Relaxed surfaces of AlMn5B6 (Pmmm)

Miller indices refer to the conventional cell with roughly a = 3.0 Å, b = 2.9 Å, c = 24.0 Å. A slab's termination, or an adsorbate's site, needn't be the most stable one. Unless it was free, the lattice is the bulk crystal's, which may come from another functional.

A (001) slab with Al2 beyond the crystal's formula (Al6B24Mn20), relaxed in r2SCAN:
50
Lattice="2.9777 0 0 0 5.9004 0 0 0 38.3827" pbc="T T F"
Al 0 1.476 7.107
Al 0 4.427 7.107
Mn 1.489 0.002 8.74
Mn 1.489 2.953 8.74
B 0 1.475 9.421
B 0 4.425 9.421
B 1.489 1.476 10.328
B 1.489 4.426 10.328
Mn 0 2.946 11.197
Mn 0 5.896 11.197
B 1.489 1.483 12.077
B 1.489 4.433 12.077
B 0 1.477 13.008
B 0 4.427 13.008
Mn 1.489 0.007 13.656
Mn 1.489 2.957 13.656
Mn 0 1.472 15.269
Mn 0 4.422 15.269
B 1.489 2.949 15.947
B 1.489 5.899 15.947
B 0 2.937 16.908
B 0 5.887 16.908
Mn 1.489 1.474 17.586
Mn 1.489 4.424 17.586
Al 0 2.944 19.191
Al 0 5.894 19.191
Mn 1.489 1.474 20.796
Mn 1.489 4.424 20.796
B 0 2.937 21.475
B 0 5.887 21.475
B 1.489 2.949 22.436
B 1.489 5.899 22.436
Mn 0 1.472 23.114
Mn 0 4.422 23.114
Mn 1.489 0.007 24.727
Mn 1.489 2.957 24.727
B 0 1.477 25.374
B 0 4.427 25.374
B 1.489 1.483 26.305
B 1.489 4.433 26.305
Mn 0 2.946 27.185
Mn 0 5.896 27.185
B 1.489 1.476 28.055
B 1.489 4.426 28.055
B 0 1.475 28.961
B 0 4.425 28.961
Mn 1.489 0.002 29.642
Mn 1.489 2.953 29.642
Al 0 1.476 31.275
Al 0 4.427 31.275

A (001) slab with Al5B4Mn5 beyond the crystal's formula (Al20B94Mn80, net moment 2.8 μB), relaxed in r2SCAN:
194
Lattice="5.9554 0 0 2.9777 5.9004 0 0 0 62.4855" pbc="T T F"
Al 2.978 1.42 7.152
Al 5.955 1.416 7.211
Al 2.978 4.493 7.159
Al 5.955 4.503 7.18
Mn 1.499 2.951 8.721
Mn 4.456 2.951 8.721
Mn 4.481 5.897 8.822
Mn 7.429 5.897 8.822
B 2.978 1.488 9.445
B 2.978 4.444 9.453
B 5.955 4.385 9.455
B 1.478 1.489 10.337
B 4.478 1.489 10.337
B 4.468 4.402 10.356
B 7.443 4.402 10.356
Mn 2.978 0.005 11.238
Mn 5.955 0.021 11.22
Mn 5.955 2.939 11.21
Mn 2.978 2.952 11.219
B 1.482 1.478 12.068
B 4.473 1.478 12.068
B 4.467 4.409 12.092
B 7.444 4.409 12.092
B 2.978 1.473 13.014
B 5.955 1.473 13.012
B 2.978 4.414 13.032
B 5.955 4.409 13.032
Mn 1.49 2.937 13.665
Mn 4.466 2.937 13.665
Mn 4.466 5.896 13.66
Mn 7.445 5.896 13.66
Mn 2.978 1.478 15.274
Mn 5.955 1.479 15.274
Mn 2.978 4.428 15.275
Mn 5.955 4.429 15.272
B 1.489 2.951 15.953
B 4.466 2.951 15.953
B 4.467 5.899 15.954
B 7.444 5.899 15.954
B 2.978 0.013 16.914
B 5.955 0.013 16.913
B 2.978 2.965 16.912
B 5.955 2.966 16.912
Mn 1.489 1.476 17.591
Mn 4.467 1.476 17.591
Mn 4.467 4.426 17.592
Mn 7.444 4.426 17.592
Al 2.978 0.007 19.197
Al 5.955 0.007 19.197
Al 2.978 2.957 19.197
Al 5.955 2.957 19.197
Mn 1.489 1.476 20.802
Mn 4.466 1.476 20.802
Mn 4.466 4.426 20.802
Mn 7.444 4.426 20.802
B 2.978 0.013 21.481
B 5.955 0.013 21.481
B 2.978 2.964 21.48
B 5.955 2.964 21.481
B 1.489 0.002 22.441
B 4.467 0.002 22.441
B 4.467 2.952 22.441
B 7.444 2.952 22.441
Mn 2.978 1.479 23.12
Mn 5.955 1.479 23.12
Mn 2.978 4.429 23.12
Mn 5.955 4.43 23.12
Mn 1.489 2.944 24.729
Mn 4.467 2.944 24.729
Mn 4.467 5.894 24.729
Mn 7.444 5.894 24.729
B 2.978 1.472 25.375
B 5.955 1.472 25.375
B 2.978 4.422 25.375
B 5.955 4.422 25.375
B 1.489 1.467 26.31
B 4.467 1.467 26.31
B 4.467 4.418 26.31
B 7.444 4.418 26.31
Mn 2.978 0.004 27.18
Mn 5.955 0.004 27.18
Mn 2.978 2.954 27.18
Mn 5.955 2.954 27.18
B 1.489 1.473 28.053
B 4.467 1.473 28.053
B 4.467 4.423 28.053
B 7.444 4.423 28.053
B 2.978 1.475 28.968
B 5.955 1.475 28.968
B 2.978 4.425 28.968
B 5.955 4.425 28.968
Mn 1.489 2.947 29.633
Mn 4.467 2.947 29.633
Mn 4.467 5.897 29.633
Mn 7.444 5.897 29.633
Al 2.978 1.474 31.243
Al 5.955 1.474 31.243
Al 2.978 4.424 31.243
Al 5.955 4.424 31.243
Mn 1.489 2.947 32.853
Mn 4.467 2.947 32.853
Mn 4.467 5.897 32.853
Mn 7.444 5.897 32.853
B 2.978 1.475 33.518
B 5.955 1.475 33.518
B 2.978 4.425 33.518
B 5.955 4.425 33.518
B 1.489 1.473 34.433
B 4.467 1.473 34.433
B 4.467 4.423 34.433
B 7.444 4.423 34.433
Mn 2.978 0.004 35.305
Mn 5.955 0.004 35.305
Mn 2.978 2.954 35.305
Mn 5.955 2.954 35.305
B 1.489 1.467 36.175
B 4.467 1.467 36.175
B 4.467 4.418 36.175
B 7.444 4.418 36.175
B 2.978 1.472 37.11
B 5.955 1.472 37.11
B 2.978 4.422 37.11
B 5.955 4.422 37.11
Mn 1.489 2.944 37.756
Mn 4.467 2.944 37.756
Mn 4.467 5.894 37.757
Mn 7.444 5.894 37.757
Mn 2.978 1.479 39.366
Mn 5.955 1.479 39.366
Mn 2.978 4.429 39.366
Mn 5.955 4.43 39.366
B 1.489 0.002 40.045
B 4.467 0.002 40.045
B 4.467 2.952 40.045
B 7.444 2.952 40.045
B 2.978 0.013 41.005
B 5.955 0.013 41.005
B 2.978 2.964 41.005
B 5.955 2.964 41.005
Mn 1.489 1.476 41.683
Mn 4.466 1.476 41.683
Mn 4.466 4.426 41.683
Mn 7.444 4.426 41.683
Al 2.978 0.007 43.288
Al 5.955 0.007 43.289
Al 2.978 2.957 43.289
Al 5.955 2.957 43.289
Mn 1.489 1.476 44.895
Mn 4.467 1.476 44.895
Mn 4.467 4.426 44.894
Mn 7.444 4.426 44.894
B 2.978 0.013 45.572
B 5.955 0.013 45.573
B 2.978 2.965 45.573
B 5.955 2.966 45.573
B 1.489 2.951 46.533
B 4.466 2.951 46.533
B 4.467 5.899 46.532
B 7.444 5.899 46.532
Mn 2.978 1.478 47.211
Mn 5.955 1.479 47.211
Mn 2.978 4.428 47.21
Mn 5.955 4.429 47.213
Mn 1.49 2.937 48.82
Mn 4.466 2.937 48.82
Mn 4.466 5.896 48.826
Mn 7.445 5.896 48.826
B 2.978 1.473 49.472
B 5.955 1.473 49.473
B 2.978 4.414 49.454
B 5.955 4.409 49.454
B 1.482 1.478 50.418
B 4.473 1.478 50.418
B 4.467 4.409 50.393
B 7.444 4.409 50.393
Mn 2.978 0.005 51.247
Mn 5.955 0.021 51.266
Mn 5.955 2.939 51.276
Mn 2.978 2.952 51.267
B 1.478 1.489 52.149
B 4.478 1.489 52.149
B 4.468 4.402 52.129
B 7.443 4.402 52.129
B 2.978 1.488 53.041
B 2.978 4.444 53.033
B 5.955 4.385 53.03
Mn 4.481 5.897 53.663
Mn 7.429 5.897 53.663
Mn 1.499 2.951 53.765
Mn 4.456 2.951 53.765
Al 2.978 1.42 55.333
Al 5.955 1.416 55.274
Al 2.978 4.493 55.326
Al 5.955 4.503 55.306

A (001) slab with Al5B4Mn3 beyond the crystal's formula (Al20B94Mn78, net moment 6.8 μB), relaxed in r2SCAN:
192
Lattice="2.9777 0 0 0 11.8008 0 0 0 62.4855" pbc="T T F"
Al 0 1.465 7.191
Al 0 4.451 7.155
Al 0 10.405 7.155
Al 0 6.745 8.733
Mn 1.489 8.869 8.717
Mn 1.489 0.026 8.808
Mn 1.489 2.98 8.787
B 0 4.535 9.407
B 0 10.301 9.443
B 0 1.502 9.474
B 1.489 4.508 10.295
B 1.489 7.368 10.296
B 1.489 1.5 10.386
B 1.489 10.324 10.355
Mn 0 2.965 11.233
Mn 0 5.88 11.199
Mn 0 8.816 11.193
Mn 0 11.793 11.24
B 1.489 7.358 12.022
B 1.489 1.491 12.115
B 1.489 4.465 12.06
B 1.489 10.318 12.088
B 0 1.484 13.046
B 0 4.448 13.003
B 0 7.371 12.975
B 0 10.327 13.028
Mn 1.489 5.925 13.643
Mn 1.489 8.841 13.64
Mn 1.489 0.002 13.672
Mn 1.489 2.981 13.663
Mn 0 1.477 15.277
Mn 0 4.434 15.265
Mn 0 7.367 15.26
Mn 0 10.311 15.268
B 1.489 2.958 15.948
B 1.489 5.904 15.946
B 1.489 8.846 15.948
B 1.489 11.797 15.951
B 0 2.944 16.907
B 0 5.891 16.908
B 0 8.831 16.908
B 0 11.782 16.908
Mn 1.489 1.476 17.587
Mn 1.489 4.429 17.586
Mn 1.489 7.375 17.586
Mn 1.489 10.322 17.587
Al 0 2.946 19.192
Al 0 5.895 19.193
Al 0 8.843 19.193
Al 0 11.794 19.192
Mn 1.489 1.475 20.798
Mn 1.489 4.425 20.799
Mn 1.489 7.375 20.8
Mn 1.489 10.325 20.798
B 0 2.938 21.477
B 0 5.887 21.477
B 0 8.838 21.477
B 0 11.788 21.476
B 1.489 -0.001 22.436
B 1.489 2.949 22.437
B 1.489 5.899 22.438
B 1.489 8.85 22.437
Mn 0 1.472 23.116
Mn 0 4.422 23.117
Mn 0 7.372 23.117
Mn 0 10.322 23.116
Mn 1.489 0.007 24.726
Mn 1.489 2.957 24.726
Mn 1.489 5.907 24.727
Mn 1.489 8.858 24.727
B 0 1.479 25.373
B 0 4.429 25.373
B 0 7.379 25.373
B 0 10.329 25.373
B 1.489 1.483 26.308
B 1.489 4.433 26.309
B 1.489 7.384 26.309
B 1.489 10.334 26.309
Mn 0 2.946 27.179
Mn 0 5.897 27.179
Mn 0 8.847 27.179
Mn 0 11.797 27.179
B 1.489 1.478 28.051
B 1.489 4.428 28.051
B 1.489 7.378 28.051
B 1.489 10.328 28.051
B 0 1.476 28.967
B 0 4.426 28.967
B 0 7.376 28.967
B 0 10.326 28.967
Mn 1.489 0.004 29.632
Mn 1.489 2.954 29.632
Mn 1.489 5.904 29.632
Mn 1.489 8.855 29.632
Al 0 1.477 31.243
Al 0 4.427 31.243
Al 0 7.377 31.243
Al 0 10.327 31.243
Mn 1.489 0.004 32.854
Mn 1.489 2.954 32.854
Mn 1.489 5.904 32.854
Mn 1.489 8.855 32.854
B 0 1.476 33.519
B 0 4.426 33.519
B 0 7.376 33.519
B 0 10.326 33.519
B 1.489 1.478 34.434
B 1.489 4.428 34.434
B 1.489 7.378 34.434
B 1.489 10.328 34.434
Mn 0 2.946 35.307
Mn 0 5.897 35.307
Mn 0 8.847 35.307
Mn 0 11.797 35.307
B 1.489 1.483 36.177
B 1.489 4.433 36.177
B 1.489 7.384 36.177
B 1.489 10.334 36.177
B 0 1.479 37.112
B 0 4.429 37.112
B 0 7.379 37.112
B 0 10.329 37.112
Mn 1.489 0.007 37.759
Mn 1.489 2.957 37.759
Mn 1.489 5.907 37.759
Mn 1.489 8.858 37.759
Mn 0 1.472 39.369
Mn 0 4.422 39.368
Mn 0 7.372 39.368
Mn 0 10.322 39.369
B 1.489 -0.001 40.049
B 1.489 2.949 40.049
B 1.489 5.899 40.048
B 1.489 8.85 40.048
B 0 2.938 41.009
B 0 5.887 41.008
B 0 8.838 41.008
B 0 11.788 41.009
Mn 1.489 1.475 41.688
Mn 1.489 4.425 41.687
Mn 1.489 7.375 41.686
Mn 1.489 10.325 41.688
Al 0 2.946 43.293
Al 0 5.895 43.293
Al 0 8.843 43.293
Al 0 11.794 43.293
Mn 1.489 1.476 44.899
Mn 1.489 4.429 44.899
Mn 1.489 7.375 44.899
Mn 1.489 10.322 44.898
B 0 2.944 45.579
B 0 5.891 45.577
B 0 8.831 45.578
B 0 11.782 45.577
B 1.489 2.958 46.537
B 1.489 5.904 46.539
B 1.489 8.846 46.538
B 1.489 11.797 46.535
Mn 0 1.477 47.208
Mn 0 4.434 47.22
Mn 0 7.367 47.226
Mn 0 10.311 47.218
Mn 1.489 0.002 48.813
Mn 1.489 2.981 48.823
Mn 1.489 5.925 48.842
Mn 1.489 8.841 48.846
B 0 1.484 49.439
B 0 4.448 49.482
B 0 7.371 49.51
B 0 10.327 49.457
B 1.489 1.491 50.37
B 1.489 4.465 50.425
B 1.489 10.318 50.398
B 1.489 7.358 50.463
Mn 0 11.793 51.245
Mn 0 2.965 51.253
Mn 0 5.88 51.287
Mn 0 8.816 51.293
B 1.489 1.5 52.099
B 1.489 10.324 52.13
B 1.489 4.508 52.19
B 1.489 7.368 52.189
B 0 1.502 53.011
B 0 10.301 53.042
B 0 4.535 53.078
Mn 1.489 0.026 53.678
Mn 1.489 2.98 53.698
Al 0 6.745 53.752
Mn 1.489 8.869 53.768
Al 0 1.465 55.294
Al 0 4.451 55.33
Al 0 10.405 55.33
